Relaxed structures: P63/mmc Co(0001) on P63mc PbI2(0001) [4H polytype]

13 cells of Co(0001) on 4 of PbI2(0001), with [2-750] along [11-20]; the film is strained by +2.8% and +2.8% in the plane and −3.1% along its normal. The learned potential PET-MAD placed the film on the substrate, for up to three pairs of terminations. DFT then relaxed up to 6 Å on each side of the interface, with the rest of the substrate held and the rest of the film rigid, and the same atoms of each slab alone.

The interface (Co78I32Pb16), relaxed in r2SCAN+rVV10:
126
Lattice="9.1394 0 0 -4.5697 7.915 0 0 0 50.4" pbc="T T F"
I -0.002 2.634 6.81
I 4.567 2.634 6.81
I -2.287 6.591 6.81
I 2.283 6.591 6.81
Pb 2.284 1.314 8.695
Pb 6.854 1.314 8.695
Pb -0.001 5.272 8.695
Pb 4.569 5.272 8.695
I 2.281 3.953 10.573
I 6.851 3.953 10.573
I -0.004 7.91 10.573
I 4.566 7.91 10.573
I 2.285 1.319 13.901
I 6.855 1.319 13.901
I 0 5.277 13.901
I 4.57 5.277 13.901
Pb 0 2.638 15.784
Pb 4.57 2.638 15.784
Pb -2.285 6.596 15.784
Pb 2.285 6.596 15.784
I 0 0 17.664
I 4.57 0 17.664
I -2.285 3.957 17.664
I 2.285 3.957 17.664
I 0 2.638 20.962
I 4.57 2.638 20.962
I -2.285 6.596 20.962
I 2.285 6.596 20.962
Pb 2.285 1.319 22.844
Pb 6.855 1.319 22.844
Pb 0 5.277 22.844
Pb 4.57 5.277 22.844
I 0 0 24.725
I 4.57 0 24.725
I -2.285 3.957 24.725
I 2.285 3.957 24.725
I 6.669 1.484 27.839
I 2.3 1.277 27.929
I -0.066 4.95 27.868
I 4.87 5.338 27.852
Pb 2.293 6.553 29.3
Pb -0.085 2.329 29.826
Pb 4.429 2.825 29.781
Pb -1.984 6.6 29.846
I 5.011 0.153 31.516
I 1.964 4.162 31.504
I 4.53 7.412 31.515
I 6.874 3.912 31.578
Co -0.151 0.668 33.928
Co 3.035 3.688 33.929
Co -0.512 7.335 33.926
Co 6.523 0.043 33.964
Co 2.316 1.258 33.985
Co 4.768 1.861 33.971
Co 7.243 2.477 33.959
Co 0.568 3.081 33.971
Co 5.478 4.298 33.957
Co -1.201 4.916 33.958
Co 1.263 5.511 33.961
Co 3.729 6.136 33.962
Co -2.96 6.747 33.97
Co 5.114 0.439 35.84
Co 7.58 1.058 35.833
Co 0.893 1.66 35.845
Co 3.362 2.28 35.846
Co 5.818 2.876 35.841
Co -0.85 3.49 35.842
Co 1.613 4.099 35.84
Co 4.067 4.706 35.831
Co -2.617 5.322 35.84
Co -0.155 5.924 35.831
Co 2.306 6.534 35.844
Co 4.763 7.15 35.84
Co -1.905 7.747 35.843
Co 6.545 0.042 37.863
Co -0.138 0.652 37.863
Co 2.325 1.259 37.864
Co 4.784 1.866 37.864
Co 7.247 2.478 37.862
Co 0.57 3.086 37.864
Co 3.028 3.697 37.863
Co 5.488 4.303 37.862
Co -1.192 4.914 37.861
Co 1.268 5.523 37.864
Co 3.73 6.128 37.863
Co -2.951 6.741 37.864
Co -0.487 7.346 37.863
Co 5.135 0.453 39.798
Co 7.596 1.061 39.798
Co 0.917 1.67 39.798
Co 3.378 2.279 39.798
Co 5.838 2.888 39.798
Co -0.84 3.497 39.798
Co 1.62 4.106 39.798
Co 4.081 4.715 39.798
Co -2.598 5.323 39.798
Co -0.137 5.932 39.798
Co 2.323 6.541 39.798
Co 4.784 7.15 39.798
Co -1.895 7.759 39.798
Co 6.542 0.047 41.738
Co -0.137 0.655 41.738
Co 2.323 1.264 41.738
Co 4.784 1.873 41.738
Co 7.245 2.482 41.738
Co 0.566 3.091 41.738
Co 3.026 3.7 41.738
Co 5.487 4.309 41.738
Co -1.192 4.917 41.738
Co 1.269 5.526 41.738
Co 3.729 6.135 41.738
Co -2.95 6.744 41.738
Co -0.489 7.353 41.738
Co 5.135 0.453 43.678
Co 7.596 1.061 43.678
Co 0.917 1.67 43.678
Co 3.378 2.279 43.678
Co 5.838 2.888 43.678
Co -0.84 3.497 43.678
Co 1.62 4.106 43.678
Co 4.081 4.715 43.678
Co -2.598 5.323 43.678
Co -0.137 5.932 43.678
Co 2.323 6.541 43.678
Co 4.784 7.15 43.678
Co -1.895 7.759 43.678

The strained slab of P63/mmc Co(0001) alone (Co78), relaxed in r2SCAN+rVV10:
78
Lattice="9.1394 0 0 -4.5697 7.915 0 0 0 23.04" pbc="T T F"
Co 6.534 0.038 6.646
Co -0.145 0.647 6.646
Co 2.316 1.256 6.646
Co 4.776 1.865 6.646
Co 7.237 2.473 6.646
Co 0.558 3.082 6.646
Co 3.019 3.691 6.646
Co 5.479 4.3 6.646
Co -1.2 4.909 6.646
Co 1.261 5.518 6.646
Co 3.722 6.127 6.646
Co -2.957 6.735 6.646
Co -0.497 7.344 6.646
Co 5.121 0.443 8.53
Co 7.581 1.052 8.53
Co 0.902 1.66 8.53
Co 3.363 2.269 8.53
Co 5.824 2.878 8.53
Co -0.855 3.487 8.53
Co 1.606 4.096 8.53
Co 4.066 4.705 8.53
Co -2.613 5.313 8.53
Co -0.152 5.922 8.53
Co 2.309 6.531 8.53
Co 4.769 7.14 8.53
Co -1.91 7.749 8.53
Co 6.537 0.04 10.556
Co -0.142 0.649 10.556
Co 2.319 1.258 10.556
Co 4.779 1.867 10.556
Co 7.24 2.476 10.556
Co 0.561 3.085 10.556
Co 3.022 3.693 10.556
Co 5.482 4.302 10.556
Co -1.196 4.911 10.556
Co 1.264 5.52 10.556
Co 3.725 6.129 10.556
Co -2.954 6.738 10.556
Co -0.493 7.346 10.556
Co 5.128 0.445 12.49
Co 7.589 1.054 12.49
Co 0.91 1.663 12.49
Co 3.37 2.272 12.49
Co 5.831 2.881 12.49
Co -0.848 3.49 12.49
Co 1.613 4.098 12.49
Co 4.074 4.707 12.49
Co -2.605 5.316 12.49
Co -0.145 5.925 12.49
Co 2.316 6.534 12.49
Co 4.777 7.143 12.49
Co -1.902 7.752 12.49
Co 6.534 0.04 14.43
Co -0.145 0.648 14.43
Co 2.316 1.257 14.43
Co 4.777 1.866 14.43
Co 7.237 2.475 14.43
Co 0.558 3.084 14.43
Co 3.019 3.692 14.43
Co 5.479 4.301 14.43
Co -1.199 4.91 14.43
Co 1.261 5.519 14.43
Co 3.722 6.128 14.43
Co -2.957 6.737 14.43
Co -0.496 7.346 14.43
Co 5.128 0.445 16.37
Co 7.589 1.054 16.37
Co 0.91 1.663 16.37
Co 3.37 2.272 16.37
Co 5.831 2.881 16.37
Co -0.848 3.49 16.37
Co 1.613 4.098 16.37
Co 4.074 4.707 16.37
Co -2.605 5.316 16.37
Co -0.145 5.925 16.37
Co 2.316 6.534 16.37
Co 4.777 7.143 16.37
Co -1.902 7.752 16.37
